Relaxed structures: Zr4NiS8

Films of Zr4NiS8 with (100) faces were cut to different thicknesses. Each has the bulk's composition, and bare surfaces. Indices refer to the conventional cell of the ordered crystal (C2/m). The in-plane lattice was held at the bulk's, and all atoms relaxed.

The (100) surface of Zr4NiS8 (C2/m), 4.2 Å film, relaxed in PBEsol:
13
Lattice="7.141 0 0 0 8.3562 0 0 0 16.9783" pbc="T T F"
S 3.57 0.673 6.572
S 0 0.902 7.015
Zr 0 6.828 7.734
S 2.134 6.031 8.016
S 5.007 6.031 8.016
Zr 2.132 0.342 8.489
Zr 5.009 0.342 8.489
Ni 3.57 4.52 8.489
S 2.134 3.009 8.962
S 5.007 3.009 8.962
Zr 0 2.213 9.244
S 0 8.139 9.963
S 3.57 0.011 10.406

The (100) surface of Zr4NiS8 (C2/m), 4.2 Å film, relaxed in r2SCAN:
13
Lattice="7.2824 0 0 0 8.5245 0 0 0 16.9783" pbc="T T F"
S 3.641 0.591 6.585
S 0 0.736 6.945
Zr 0 6.927 7.973
S 2.171 6.169 8.151
S 5.111 6.169 8.151
Zr 2.167 0.349 8.489
Zr 5.115 0.349 8.489
Ni 3.641 4.611 8.489
S 2.171 3.053 8.827
S 5.111 3.053 8.827
Zr 0 2.295 9.006
S 0 8.487 10.034
S 3.641 0.107 10.394

The (100) surface of Zr4NiS8 (C2/m), 8.4 Å film, relaxed in PBEsol:
26
Lattice="7.141 0 0 0 8.3562 0 0 0 21.1561" pbc="T T F"
Zr 0 5.81 6.622
S 1.885 4.514 6.71
S 5.256 4.514 6.71
S 0 1.838 8.053
S 3.57 1.988 8.184
Ni 3.57 4.548 8.3
S 3.57 6.889 8.506
Zr 1.837 0.266 8.846
Zr 5.304 0.266 8.846
S 0 6.836 8.806
S 1.88 4.343 9.953
S 5.261 4.343 9.953
Zr 0 2.678 10.467
Zr 3.57 2.527 10.69
S 1.69 0.861 11.203
S 5.451 0.861 11.203
Zr 1.733 4.938 12.31
Zr 5.408 4.938 12.31
S 3.57 6.724 12.35
S 0 6.671 12.65
Ni 0 0.656 12.857
S 0 3.216 12.972
S 3.57 3.366 13.103
S 1.685 0.691 14.446
S 5.456 0.691 14.446
Zr 3.57 7.75 14.534

The (100) surface of Zr4NiS8 (C2/m), 8.4 Å film, relaxed in r2SCAN:
26
Lattice="7.2824 0 0 0 8.5245 0 0 0 21.1561" pbc="T T F"
S 1.937 4.587 6.63
S 5.345 4.587 6.63
Zr 0 5.817 6.569
S 0 1.824 8.067
S 3.641 1.951 8.184
Ni 3.641 4.725 8.241
S 3.641 7.048 8.553
S 0 7.017 8.69
Zr 1.883 0.257 8.841
Zr 5.4 0.257 8.841
S 1.936 4.398 9.96
S 5.346 4.398 9.96
Zr 0 2.747 10.452
Zr 3.641 2.562 10.705
S 1.705 0.911 11.196
S 5.577 0.911 11.196
Zr 1.759 5.052 12.315
Zr 5.524 5.052 12.315
S 3.641 6.817 12.467
S 0 6.786 12.603
Ni 0 0.584 12.915
S 0 3.358 12.972
S 3.641 3.485 13.089
S 1.704 0.722 14.526
S 5.579 0.722 14.526
Zr 3.641 8.017 14.587

The (100) surface of Zr4NiS8 (C2/m), 12.5 Å film, spin-polarized, relaxed in PBEsol:
39
Lattice="7.141 0 0 0 8.3562 0 0 0 25.334" pbc="T T F"
Zr 0 5.824 6.595
S 1.896 4.552 6.755
S 5.245 4.552 6.755
S 0 1.953 8.036
S 3.57 2.079 8.146
Ni 3.57 4.621 8.369
S 3.57 6.966 8.459
Zr 1.836 0.352 8.735
Zr 5.305 0.352 8.735
S 0 6.915 8.735
S 1.866 4.423 10.094
S 5.275 4.423 10.094
Zr 0 2.77 10.484
Zr 3.57 2.635 10.669
S 1.727 0.865 11.079
S 5.414 0.865 11.079
S 3.57 6.627 12.212
S 0 6.667 12.329
Ni 0 0.684 12.667
Zr 1.808 4.862 12.667
Zr 5.333 4.862 12.667
S 0 3.057 13.005
S 3.57 3.098 13.122
S 1.727 0.503 14.255
S 5.414 0.503 14.255
Zr 3.57 7.09 14.665
Zr 0 6.954 14.85
S 1.866 5.301 15.24
S 5.275 5.301 15.24
Zr 1.836 1.016 16.599
Zr 5.305 1.016 16.599
S 0 2.81 16.599
S 3.57 2.758 16.875
Ni 3.57 5.104 16.965
S 3.57 7.645 17.188
S 0 7.771 17.298
S 1.896 5.173 18.579
S 5.245 5.173 18.579
Zr 0 3.901 18.739
